Relaxed structures: amorphous Si39Ti31Nb30 oxide

A learned potential made each cell by melting and quenching, and DFT then relaxed it at 0 K.

A cell of the glass, with its volume free (Nb10O71Si13Ti10), relaxed in r2SCAN+rVV10:
104
Lattice="11.5385 0 0 0 11.5385 0 0 0 11.5385" pbc="T T T"
O 11.169 4.266 0.281
Si 6.528 10.455 0.253
O 8.065 10.989 0.384
O 3.868 4.927 0.601
O 8.32 5.386 0.661
O 5.503 0.061 0.759
O 4.65 2.479 0.875
O 1.817 3.249 1.046
O 1.131 8.635 1.065
O 2.25 0.659 1.216
O 6.283 9.16 1.172
O 10.317 9.897 1.244
O 4.306 7.434 1.501
Si 4.562 3.878 1.656
Ti 2.345 7.371 1.801
O 6.049 4.353 2.079
O 1.538 5.733 2.079
Si 0.073 9.448 2.067
Si 5.621 8.167 2.247
Ti 7.485 5.432 2.275
O 6.745 7.062 2.62
Si 2.072 0.138 2.74
O 0.759 10.728 2.749
O 3.646 3.768 2.992
O 3.376 10.79 3.076
O 11.238 8.378 3.207
O 2.578 8.273 3.315
Ti 2.089 4.557 3.462
O 8.605 4.951 3.607
O 5.067 8.936 3.564
O 1.906 1.281 3.851
Si 3.56 9.44 3.936
O 0.899 3.671 4.468
O 2.709 5.751 4.656
O 10.615 6.456 4.778
Si 10.991 8.035 4.773
O 5.209 6.609 5.076
O 9.821 9.004 5.33
O 11.183 0.927 5.423
Nb 9.404 5.071 5.36
Nb 1.086 1.991 5.459
O 3.119 9.667 5.46
O 9.379 3.244 5.723
O 0.763 8.287 5.714
Si 3.821 6.104 5.769
O 7.161 8.768 5.849
O 8.854 0.065 6.107
O 7.924 5.854 6.116
Ti 6.574 7.07 6.173
Nb 8.572 9.769 6.594
O 2.471 1.532 6.658
O 4.239 4.87 6.727
O 3.3 7.336 6.748
Nb 9.725 1.587 6.863
O 11.527 2.827 7.027
Nb 1.932 9.142 6.957
O 10.435 5.393 7.174
O 1.828 4.567 7.566
O 5.908 6.899 7.818
O 0.397 9.937 7.8
O 2.776 10.706 7.763
O 7.375 10.494 7.946
O 9.304 8.675 7.959
O 8.369 2.089 8.144
O 5.02 9.286 8.096
O 10.671 0.697 8.162
Nb 0.039 4.41 8.182
O 5.11 0.282 8.337
Nb 3.292 0.895 8.324
Ti 3.463 4.329 8.297
O 4.074 2.699 8.389
Nb 4.271 7.65 8.549
O 2.251 8.171 8.691
Si 5.96 10.497 8.675
Ti 0.213 11.147 9.209
O 1.593 1.02 9.354
O 10.515 3.421 9.441
O 4.042 5.794 9.433
Ti 9.559 7.89 9.568
O 8.674 6.333 9.726
Ti 7.837 2.522 9.849
O 0.694 5.423 9.783
O 7.263 4.218 9.953
O 11.307 7.918 10.071
O 2.299 3.571 10.236
O 6.171 10.182 10.242
O 10.282 10.811 10.294
O 6.36 1.667 10.44
O 4.224 8.134 10.377
Ti 1.43 8.403 10.444
O 1.392 10.141 10.408
O 3.736 1.073 10.5
Si 7.649 5.585 10.726
O 8.793 8.767 10.922
Si 10.553 2.978 11.013
O 6.242 6.359 11.059
O 0.05 1.728 11.231
Ti 4.46 6.474 11.209
Nb 1.968 1.842 11.322
O 9.035 2.469 11.252
Si 5.098 1.328 11.385
Nb 1.45 4.868 11.43
O 2.285 6.78 11.409
Si 9.402 10.18 11.485

A cell of the glass, with its volume free (Nb10O71Si13Ti10), relaxed in r2SCAN+rVV10:
104
Lattice="11.55 0 0 0 11.55 0 0 0 11.55" pbc="T T T"
Nb 2.332 1.475 0.105
O 9.672 2.53 0.22
O 9.933 5.175 0.382
Nb 8.225 3.951 0.5
O 4.287 7.206 0.491
O 1.998 5.403 0.721
O 4.531 1.498 0.861
O 6.565 2.928 0.924
Ti 7.864 8.421 1.067
O 7.47 5.456 1.426
O 8.07 10.044 1.691
O 10.129 0.655 2.025
Ti 10.444 2.594 1.988
O 0.533 3.658 1.973
O 3.688 9.467 1.992
O 2.108 1.375 2.062
Ti 4.348 7.757 2.179
O 6.406 7.62 2.269
O 9.07 7.581 2.315
Nb 5.681 1.507 2.36
O 0.093 6.657 2.427
O 7.337 0.796 2.536
O 9.086 3.494 2.452
Ti 1.583 5.716 2.466
O 3.301 3.834 2.687
Si 6.831 6.1 2.737
O 2.945 6.855 2.897
O 5.321 5.507 3.015
Nb 8.956 11.246 2.997
O 4.765 0.047 3.239
Nb 1.694 2.812 3.211
Nb 10.518 7.885 3.438
Si 3.996 10.186 3.424
O 9.905 9.707 3.494
O 5.517 2.912 3.622
O 11.314 2.152 3.736
Si 4.554 4.23 3.667
O 0.684 8.697 3.958
O 4.923 8.912 4.001
O 7.635 5.907 4.109
O 1.455 4.723 4.201
O 2.769 10.306 4.444
O 0.395 11.264 4.559
O 8.944 0.353 4.818
Si 1.241 9.911 4.833
Si 0.313 1.253 4.985
O 1.81 1.95 4.967
O 9.825 7.122 4.994
O 3.992 4.531 5.138
Si 8.295 6.666 5.387
O 7.367 7.999 5.63
Ti 5.698 8.695 5.664
Nb 2.28 5.009 5.973
O 2.113 6.774 6.23
O 5.584 10.377 6.205
Si 9.399 0.741 6.342
O 10.913 1.403 6.262
O 1.112 9.551 6.391
O 8.393 5.715 6.65
O 4.616 7.749 6.747
O 8.418 1.826 6.994
O 1.009 4.032 6.997
O 9.505 10.965 7.262
O 6.046 0.821 7.738
O 3.423 5.21 7.658
Si 5.238 10.997 7.685
O 3.661 11.323 7.818
O 6.971 3.932 8.008
Nb 3.394 7.022 7.99
Si 0.925 9.382 7.976
Nb 7.174 2.16 8.446
Ti 8.047 5.433 8.432
O 10.937 9.08 8.422
O 2.061 1.79 8.541
O 1.984 8.234 8.451
Ti 0.854 3.153 8.584
Si 9.722 10.169 8.667
O 1.27 10.805 8.664
Si 2.516 0.255 8.841
O 7.215 6.913 8.822
O 5.645 9.877 8.759
O 10.804 2.399 8.876
O 8.351 9.421 9.044
O 9.77 5.835 9.072
O 4.837 7.325 9.399
Ti 6.763 8.6 9.468
O 8.386 1.634 9.748
O 5.659 2.35 9.825
O 0.95 4.409 9.908
O 10.181 11.204 9.853
O 2.89 6.167 10.008
Ti 10.2 1.424 10.262
O 2.976 0.183 10.416
O 7.923 4.46 10.356
Si 4.404 6.375 10.672
Nb 10.181 6.51 10.745
O 0.482 6.876 10.726
Si 1.542 5.639 10.762
O 5.089 4.954 10.919
O 3.067 3.037 11.076
O 0.56 1.523 11.173
Ti 5.029 3.099 11.221
O 6.62 8.586 11.233
O 9.173 7.951 11.297

A cell of the glass, with its volume free (Nb10O71Si13Ti10), relaxed in r2SCAN+rVV10:
104
Lattice="11.3922 0 0 0 11.3922 0 0 0 11.3922" pbc="T T T"
O 8.452 4.316 0.08
O 3.57 6.767 0.078
O 5.913 0.308 0.29
O 10.884 3.368 0.523
Si 5.814 8.931 0.532
Si 4.985 6.106 0.563
Nb 2.585 8.287 0.594
O 7.701 1.966 0.729
O 6.041 7.326 0.725
Ti 4.391 1.047 0.785
O 9.39 11.305 0.763
O 0.379 1.151 0.928
O 1.493 10.192 0.872
O 4.668 2.817 1.037
O 10.483 9.029 1.031
O 4.28 9.189 1.053
O 7.068 9.668 1.245
Nb 7.616 0.128 1.302
O 10.084 6.149 1.406
Ti 11.288 7.552 1.465
Ti 11.05 10.765 1.459
Nb 9.627 4.393 1.578
O 2.345 3.837 1.683
Ti 0.86 2.832 1.891
O 4.641 5.286 1.921
Si 3.932 3.826 2.082
O 1.668 7.828 2.128
O 3.934 0.531 2.447
O 8.326 3.779 2.853
O 11.053 3.83 2.92
O 7.484 0.546 3.124
O 10.915 10.517 3.203
O 9.871 1.555 3.521
O 1.23 1.908 3.459
O 10.73 7.647 3.458
O 4.057 3.279 3.593
O 5.552 10.174 3.596
Si 4.204 11.044 3.768
Ti 8.194 2.293 3.896
O 8.463 9.422 3.965
O 2.918 10.078 4.014
Nb 10.344 9.092 4.393
Nb 11.213 2.367 4.621
Ti 7.09 10.359 4.58
O 6.606 2.406 4.844
O 4.471 0.625 5.087
Ti 4.886 2.82 5.125
O 0.6 9.457 5.336
O 9.261 2.944 5.383
Si 2.162 9.804 5.411
O 0.367 3.972 5.569
O 7.889 0.146 5.81
O 5.24 4.478 5.75
O 0.081 1.101 5.999
O 6.351 9.33 5.995
O 2.292 11.226 6.249
O 6.44 6.646 6.304
O 9.576 8.643 6.25
O 2.943 8.664 6.274
O 4.004 2.421 6.81
O 7.741 4.486 6.813
Si 6.266 5.111 6.793
Si 8.855 3.345 6.91
Ti 3.953 0.659 6.99
Si 6.288 8.06 6.977
Si 0.215 4.542 7.087
Si 7.496 0.623 7.311
O 0.173 6.152 7.361
Nb 0.671 0.243 7.641
O 5.884 0.539 7.591
O 8.234 2.018 7.615
O 10.169 3.943 7.621
O 10.353 10.761 7.818
O 1.562 4.025 7.861
Nb 9.253 9.242 7.932
O 5.005 8.283 7.978
O 7.412 8.421 8.127
O 1.37 9.783 8.065
Nb 2.944 8.798 8.194
O 2.452 1.112 8.271
O 5.707 5.028 8.3
O 4.136 10.508 8.329
O 7.827 10.799 8.407
O 11.384 1.78 8.547
Ti 5.92 10.009 8.67
O 2.274 7.188 8.816
Ti 2.491 2.877 8.875
O 10.214 8.141 9.063
Nb 0.322 6.838 9.194
O 4.132 3.309 9.512
Si 5.535 4.108 9.615
O 6.781 3.068 9.81
O 11.23 5.382 9.945
O 0.634 11.383 10.049
O 9.345 2.185 10.163
O 5.884 9.409 10.332
O 2.664 9.463 10.251
O 1.454 2.857 10.386
Nb 11.222 1.894 10.469
Si 8.027 2.884 10.83
Si 1.968 10.847 10.83
O 5.559 5.114 10.856
O 3.072 0.61 10.994
O 0.883 7.55 11.156

A cell of the glass, with its volume free (Nb10O71Si13Ti10), relaxed in r2SCAN+rVV10:
104
Lattice="11.5039 0 0 0 11.5039 0 0 0 11.5039" pbc="T T T"
Si 1.036 3.719 0.232
O 2.591 4.255 0.331
O 3.989 6.88 0.259
Ti 10.907 10.89 0.285
Si 4.503 0.71 0.405
O 11.275 4.731 0.432
O 11.166 9.155 0.405
O 3.897 10.694 0.429
Ti 9.735 5.676 0.546
O 1.089 0.005 0.636
O 10.387 1.528 0.701
Ti 6.917 4.445 0.987
O 5.832 0.721 1.257
O 3.372 1.442 1.34
O 5.21 3.483 1.331
O 7.684 2.644 1.512
O 1.115 2.834 1.638
O 10.221 7.028 1.646
O 8.174 0.063 1.821
Nb 3.474 3.375 1.835
O 6.06 5.862 1.841
O 1.912 9.126 1.8
Nb 2.547 10.779 1.774
O 8.417 5.218 2.047
Ti 4.637 6.87 2.038
Ti 0.056 8.195 2.008
Si 7.087 1.238 2.075
Ti 0.021 1.378 2.186
O 10.594 10.964 2.229
O 1.185 6.685 2.331
O 5.131 8.605 2.372
O 3.564 5.202 2.641
O 8.776 9.189 2.921
Si 9.11 10.76 2.86
O 1.433 0.34 3.175
O 10.383 1.898 3.367
O 3.743 10.744 3.499
O 6.814 1.362 3.672
O 3.344 2.783 3.716
Nb 2.18 6.13 3.745
O 0.071 8.789 3.741
O 3.798 7.298 3.852
Nb 8.508 5.755 3.984
O 7.099 7.028 4.006
O 10.115 4.505 4.167
Nb 4.634 9.126 4.169
O 8.837 11.305 4.362
O 1.557 4.522 4.455
O 9.537 7.113 4.496
Ti 8.078 8.549 4.495
O 6.41 9.549 4.473
Ti 2.121 11.364 4.839
Si 7.775 0.918 4.911
O 2.28 9.483 5.002
O 0.702 2.256 5.141
Nb 10.362 2.957 5.066
Si 0.925 8.561 5.114
O 1.506 7.054 5.228
Nb 2.44 3.059 5.336
O 8.676 2.152 5.428
O 7.81 4.918 5.598
O 2.966 1.178 5.885
O 6.869 0.355 6.105
O 4.65 8.665 6.147
O 8.893 9.057 6.071
O 0.929 11.275 6.168
O 3.595 4.225 6.358
O 0.019 8.733 6.395
O 10.568 3.463 6.864
O 6.928 7.047 6.85
Si 7.301 5.468 7.039
Si 10.093 8.787 7.12
Ti 1.572 0.93 7.467
O 5.953 4.699 7.51
Ti 5.83 8.34 7.453
O 1.529 2.764 7.565
Si 7.038 11.376 7.645
Si 4.441 4.179 7.747
O 6.871 9.767 7.808
O 9.917 7.432 7.977
O 8.505 0.402 8.119
O 10.268 10.008 8.148
O 4.469 2.661 8.225
O 8.413 5.333 8.215
O 11.265 0.983 8.262
O 5.745 0.427 8.424
O 3.006 0.462 8.514
Nb 11.326 3.27 8.619
Si 9.984 11.491 8.665
O 11.006 5.125 8.84
Si 4.425 1.204 8.881
O 3.782 5.104 8.937
Si 9.687 6.119 8.869
O 5.249 7.595 9.091
O 9.765 2.709 9.487
Nb 4.725 6.189 10.193
O 0.867 3.03 10.289
O 9.986 11.393 10.281
O 9.477 6.507 10.437
O 4.523 1.39 10.48
O 7.568 1.395 10.639
O 6.107 5.201 10.809
Nb 8.908 2.325 11.163
O 8.445 4.244 11.322

A cell of the glass, with its volume free (Nb10O69Si12Ti10), relaxed in r2SCAN+rVV10:
101
Lattice="11.0661 0 0 0 11.0661 0 0 0 11.0661" pbc="T T T"
Si 8.248 8.02 0.06
O 6.33 4.57 0.206
O 8.372 9.608 0.16
O 6.165 0.109 0.537
O 0.514 7.877 0.493
Nb 7.685 3.427 0.599
O 0.286 10.445 0.942
O 0.633 4.316 1.145
O 4.605 5.978 1.235
O 8.833 7.325 1.426
O 7.872 1.601 1.537
Si 3.782 2.442 1.52
O 5.426 2.448 1.639
Si 0.707 9.043 1.621
Si 6.341 1.067 1.839
Ti 3.678 7.499 1.8
O 3.401 0.918 1.877
O 2.145 6.398 1.916
O 5.336 8.683 1.92
O 2.268 9.19 2.107
O 3.046 3.592 2.423
O 7.93 4.026 2.477
Nb 1.616 4.843 2.719
O 10.777 8.715 2.906
O 6.559 6.204 2.989
Ti 9.496 7.196 3.099
Ti 2.568 10.95 3.139
O 10.7 5.797 3.166
O 6.147 0.461 3.298
O 1.278 1.108 3.425
Nb 5.911 7.959 3.467
Si 7.256 4.915 3.642
O 4.145 7.249 3.555
O 0.391 3.565 3.937
O 7.945 8.186 3.955
O 2.043 5.704 4.446
O 8.532 5.575 4.501
O 3.72 10.972 4.456
O 6.269 4.125 4.629
O 10.178 11.064 4.611
O 1.491 9.836 4.651
Nb 0.073 1.702 4.777
Ti 10.289 4.763 4.787
O 5.677 9.308 4.853
Ti 10.731 9.363 4.887
Ti 5.495 0.268 4.992
O 10.025 7.581 4.955
O 9.572 3.077 5.515
O 5.125 1.963 5.56
O 7.205 0.225 5.848
O 6.33 7.042 5.766
Nb 8.256 7.782 5.908
O 3.475 8.301 5.94
Si 5.871 3.325 5.985
Ti 1.62 6.374 6.03
Si 2.186 9.255 6.019
O 0.997 1.659 6.212
O 0.115 5.356 6.214
O 0.956 8.198 6.312
O 9.403 9.402 6.374
Nb 5.324 8.404 6.657
O 7.229 3.011 6.796
O 4.917 4.219 6.932
Si 8.812 2.796 6.984
O 7.185 8.91 7.141
O 2.311 10.386 7.144
O 4.907 10.379 7.053
Ti 8.228 10.769 7.126
O 2.896 5.876 7.159
O 8.867 6.539 7.169
O 9.207 1.275 7.357
Si 3.753 4.729 7.914
Si 3.64 10.789 8.001
O 9.273 3.933 8.053
O 2.663 3.621 8.323
O 4.643 7.807 8.352
O 3.6 1.249 8.454
Nb 8.829 5.64 8.829
O 7.432 10.865 8.848
O 7.091 5.665 9.124
O 1.955 7.817 9.12
O 4.348 5.304 9.316
Si 3.473 8.309 9.418
O 3.606 9.913 9.369
Nb 2.325 2.199 9.527
O 10.986 5.849 9.461
O 10.875 9.549 9.543
O 0.57 3.022 9.711
Ti 0.238 7.793 9.796
O 1.328 0.613 9.943
O 9.159 7.417 9.887
O 7.413 2.248 10.223
O 9.722 0.742 10.46
Si 11.057 10.902 10.456
Nb 7.809 0.316 10.554
Ti 10.982 4.381 10.586
Nb 5.426 6.151 10.634
O 9.11 4.411 10.781
O 3.949 7.717 10.828
O 6.726 7.509 10.909
O 3.3 2.708 11.035
